Relaxed crystal structures

TiFePt2 (I4/mmm), relaxed in r2SCAN:
{"group": "I4/mmm", "cell": {"a": 3.887, "c": 7.648}, "sites": [["Ti", "2a", 0, 0, 0], ["Fe", "2b", 0, 0, 0.5], ["Pt", "4d", 0, 0.5, 0.25]]}

TiFePt2 (P4/mmm), relaxed in r2SCAN:
{"group": "P4/mmm", "cell": {"a": 3.874, "c": 3.828}, "sites": [["Ti", "1a", 0, 0, 0], ["Fe", "1c", 0.5, 0.5, 0], ["Pt", "2e", 0, 0.5, 0.5]]}
